Relaxed surfaces of WN4Si2 (P63/mmc)

Miller indices refer to the conventional cell with roughly a = 2.9 Å, c = 20.1 Å. A slab's termination, or an adsorbate's site, needn't be the most stable one. Unless it was free, the lattice is the bulk crystal's, which may come from another functional.

A (0001) slab with O added as an adsorbate (56 N, 1 O, 28 Si and 14 W atoms, net moment 0.4 μB), relaxed in r2SCAN with the first 49 atoms held:
99
Lattice="-1.4487 7.5277 0 -7.2435 2.5092 0 0 0 31.7672" pbc="T T F"
N -2.897 1.673 6.119
N -7.243 4.182 6.119
N -4.346 4.182 6.119
N -1.449 4.182 6.119
N -5.795 6.691 6.119
N -2.897 6.691 6.119
N -7.243 9.2 6.119
Si -1.449 0.836 6.61
Si -5.795 3.346 6.61
Si -2.897 3.346 6.61
Si -7.243 5.855 6.61
Si -4.346 5.855 6.61
Si -1.449 5.855 6.61
Si -5.795 8.364 6.61
N -1.449 0.836 8.345
N -5.795 3.346 8.345
N -2.897 3.346 8.345
N -7.243 5.855 8.345
N -4.346 5.855 8.345
N -1.449 5.855 8.345
N -5.795 8.364 8.345
W 0 0 9.596
W -4.346 2.509 9.596
W -1.449 2.509 9.596
W -5.795 5.018 9.596
W -2.897 5.018 9.596
W -7.243 7.528 9.596
W -4.346 7.528 9.596
N -1.449 0.836 10.847
N -5.795 3.346 10.847
N -2.897 3.346 10.847
N -7.243 5.855 10.847
N -4.346 5.855 10.847
N -1.449 5.855 10.847
N -5.795 8.364 10.847
Si -1.449 0.836 12.582
Si -5.795 3.346 12.582
Si -2.897 3.346 12.582
Si -7.243 5.855 12.582
Si -4.346 5.855 12.582
Si -1.449 5.855 12.582
Si -5.795 8.364 12.582
N -2.897 1.673 13.072
N -7.243 4.182 13.072
N -4.346 4.182 13.072
N -1.449 4.182 13.072
N -5.795 6.691 13.072
N -2.897 6.691 13.072
N -7.243 9.2 13.072
N -1.462 0.816 16.172
N -5.794 3.328 16.172
N -2.902 3.33 16.194
N -7.252 5.847 16.172
N -4.355 5.837 16.194
N -1.457 5.843 16.194
N -5.802 8.349 16.192
Si -7.251 4.167 16.639
Si -2.903 1.655 16.679
Si -4.352 4.164 16.682
Si -1.454 4.169 16.681
Si -5.804 6.675 16.679
Si -2.907 6.676 16.682
Si -7.25 9.188 16.679
N -2.904 1.651 18.418
N -7.251 4.166 18.362
N -4.346 4.161 18.422
N -1.455 4.176 18.421
N -5.807 6.678 18.418
N -2.913 6.672 18.422
N -7.246 9.188 18.417
W -0.011 0.006 19.656
W -4.346 2.485 19.664
W -1.435 2.487 19.656
W -5.818 4.988 19.656
W -2.905 5.003 19.67
W -7.247 7.522 19.663
W -4.364 7.511 19.664
N -7.251 4.166 20.767
N -2.893 1.648 20.897
N -4.358 4.154 20.901
N -1.444 4.169 20.898
N -5.817 6.67 20.897
N -2.913 6.685 20.9
N -7.248 9.198 20.895
Si -2.872 1.65 22.667
Si -1.442 4.146 22.664
Si -4.38 4.163 22.67
Si -5.82 6.656 22.666
Si -2.893 6.705 22.669
Si -7.258 9.21 22.662
N -2.905 3.331 23.108
N -4.352 5.841 23.107
N -1.455 5.838 23.107
N -5.8 8.349 23.085
N -1.453 0.82 23.181
N -5.799 3.326 23.173
N -7.255 5.845 23.169
Si -7.241 4.175 23.827
O -7.178 4.238 25.391

A (0001) slab with O added as an adsorbate (56 N, 1 O, 28 Si and 14 W atoms), relaxed in r2SCAN with the first 49 atoms held:
99
Lattice="-1.4487 7.5277 0 -7.2435 2.5092 0 0 0 31.7672" pbc="T T F"
N -2.897 1.673 6.119
N -7.243 4.182 6.119
N -4.346 4.182 6.119
N -1.449 4.182 6.119
N -5.795 6.691 6.119
N -2.897 6.691 6.119
N -7.243 9.2 6.119
Si -1.449 0.836 6.61
Si -5.795 3.346 6.61
Si -2.897 3.346 6.61
Si -7.243 5.855 6.61
Si -4.346 5.855 6.61
Si -1.449 5.855 6.61
Si -5.795 8.364 6.61
N -1.449 0.836 8.345
N -5.795 3.346 8.345
N -2.897 3.346 8.345
N -7.243 5.855 8.345
N -4.346 5.855 8.345
N -1.449 5.855 8.345
N -5.795 8.364 8.345
W 0 0 9.596
W -4.346 2.509 9.596
W -1.449 2.509 9.596
W -5.795 5.018 9.596
W -2.897 5.018 9.596
W -7.243 7.528 9.596
W -4.346 7.528 9.596
N -1.449 0.836 10.847
N -5.795 3.346 10.847
N -2.897 3.346 10.847
N -7.243 5.855 10.847
N -4.346 5.855 10.847
N -1.449 5.855 10.847
N -5.795 8.364 10.847
Si -1.449 0.836 12.582
Si -5.795 3.346 12.582
Si -2.897 3.346 12.582
Si -7.243 5.855 12.582
Si -4.346 5.855 12.582
Si -1.449 5.855 12.582
Si -5.795 8.364 12.582
N -2.897 1.673 13.072
N -7.243 4.182 13.072
N -4.346 4.182 13.072
N -1.449 4.182 13.072
N -5.795 6.691 13.072
N -2.897 6.691 13.072
N -7.243 9.2 13.072
N -1.46 0.835 16.204
N -5.804 3.346 16.205
N -2.911 3.345 16.205
N -7.255 5.854 16.201
N -4.357 5.851 16.204
N -1.459 5.854 16.201
N -5.805 8.361 16.202
Si -2.909 1.672 16.693
Si -7.254 4.182 16.692
Si -4.357 4.181 16.701
Si -1.461 4.181 16.691
Si -5.806 6.689 16.691
Si -2.909 6.689 16.691
Si -7.253 9.199 16.691
N -2.913 1.677 18.428
N -7.25 4.183 18.427
N -4.356 4.182 18.441
N -1.465 4.18 18.426
N -5.804 6.684 18.427
N -2.912 6.685 18.425
N -7.251 9.202 18.425
W -4.357 2.519 19.693
W -1.463 2.508 19.671
W -5.796 5.014 19.694
W -2.914 5.014 19.693
W -7.254 7.523 19.667
W -4.359 7.528 19.673
W -1.464 7.524 19.664
N -2.912 1.667 20.925
N -7.259 4.173 20.917
N -1.45 4.179 20.918
N -5.807 6.695 20.925
N -2.902 6.699 20.917
N -7.266 9.199 20.914
N -4.354 4.184 20.998
Si -7.34 4.216 22.623
Si -1.457 4.166 22.647
Si -2.908 6.702 22.645
Si -7.277 9.111 22.621
Si -2.927 1.674 22.658
Si -5.791 6.688 22.658
Si -4.334 4.195 22.846
N -5.906 3.288 23.067
N -2.856 3.321 23.147
N -1.478 5.829 23.144
N -7.244 5.855 23.146
N -4.338 5.913 23.148
N -1.484 0.84 23.15
N -5.823 8.363 23.15
O -5.186 3.705 24.295

A (0001) slab (56 N, 28 Si and 14 W atoms), relaxed in r2SCAN with the first 49 atoms held:
98
Lattice="-1.4487 7.5277 0 -7.2435 2.5092 0 0 0 31.7672" pbc="T T F"
N -2.897 1.673 6.119
N -7.243 4.182 6.119
N -4.346 4.182 6.119
N -1.449 4.182 6.119
N -5.795 6.691 6.119
N -2.897 6.691 6.119
N -7.243 9.2 6.119
Si -1.449 0.836 6.61
Si -5.795 3.346 6.61
Si -2.897 3.346 6.61
Si -7.243 5.855 6.61
Si -4.346 5.855 6.61
Si -1.449 5.855 6.61
Si -5.795 8.364 6.61
N -1.449 0.836 8.345
N -5.795 3.346 8.345
N -2.897 3.346 8.345
N -7.243 5.855 8.345
N -4.346 5.855 8.345
N -1.449 5.855 8.345
N -5.795 8.364 8.345
W 0 0 9.596
W -4.346 2.509 9.596
W -1.449 2.509 9.596
W -5.795 5.018 9.596
W -2.897 5.018 9.596
W -7.243 7.528 9.596
W -4.346 7.528 9.596
N -1.449 0.836 10.847
N -5.795 3.346 10.847
N -2.897 3.346 10.847
N -7.243 5.855 10.847
N -4.346 5.855 10.847
N -1.449 5.855 10.847
N -5.795 8.364 10.847
Si -1.449 0.836 12.582
Si -5.795 3.346 12.582
Si -2.897 3.346 12.582
Si -7.243 5.855 12.582
Si -4.346 5.855 12.582
Si -1.449 5.855 12.582
Si -5.795 8.364 12.582
N -2.897 1.673 13.072
N -7.243 4.182 13.072
N -4.346 4.182 13.072
N -1.449 4.182 13.072
N -5.795 6.691 13.072
N -2.897 6.691 13.072
N -7.243 9.2 13.072
N -1.474 0.87 16.208
N -5.82 3.38 16.208
N -2.923 3.38 16.208
N -7.269 5.889 16.208
N -4.371 5.889 16.208
N -1.474 5.889 16.208
N -5.82 8.398 16.208
Si -2.923 1.707 16.697
Si -7.269 4.216 16.697
Si -4.371 4.216 16.698
Si -1.474 4.216 16.698
Si -5.82 6.725 16.698
Si -2.923 6.725 16.698
Si -7.269 9.235 16.697
N -2.923 1.708 18.433
N -7.269 4.217 18.432
N -4.372 4.217 18.433
N -1.475 4.217 18.433
N -5.821 6.726 18.433
N -2.923 6.726 18.433
N -7.269 9.235 18.433
W -0.026 0.035 19.683
W -4.372 2.544 19.683
W -1.475 2.544 19.683
W -5.821 5.053 19.683
W -2.923 5.053 19.683
W -7.269 7.563 19.683
W -4.372 7.563 19.683
N -2.924 1.708 20.934
N -7.27 4.217 20.934
N -4.372 4.217 20.934
N -1.475 4.217 20.934
N -5.821 6.726 20.934
N -2.923 6.726 20.934
N -7.27 9.236 20.934
Si -2.924 1.709 22.67
Si -7.27 4.217 22.67
Si -4.373 4.218 22.67
Si -1.475 4.218 22.67
Si -5.821 6.727 22.67
Si -2.924 6.727 22.67
Si -7.27 9.236 22.67
N -1.475 0.872 23.162
N -5.822 3.382 23.162
N -2.924 3.382 23.161
N -7.27 5.89 23.162
N -4.372 5.891 23.161
N -1.475 5.89 23.161
N -5.821 8.4 23.162
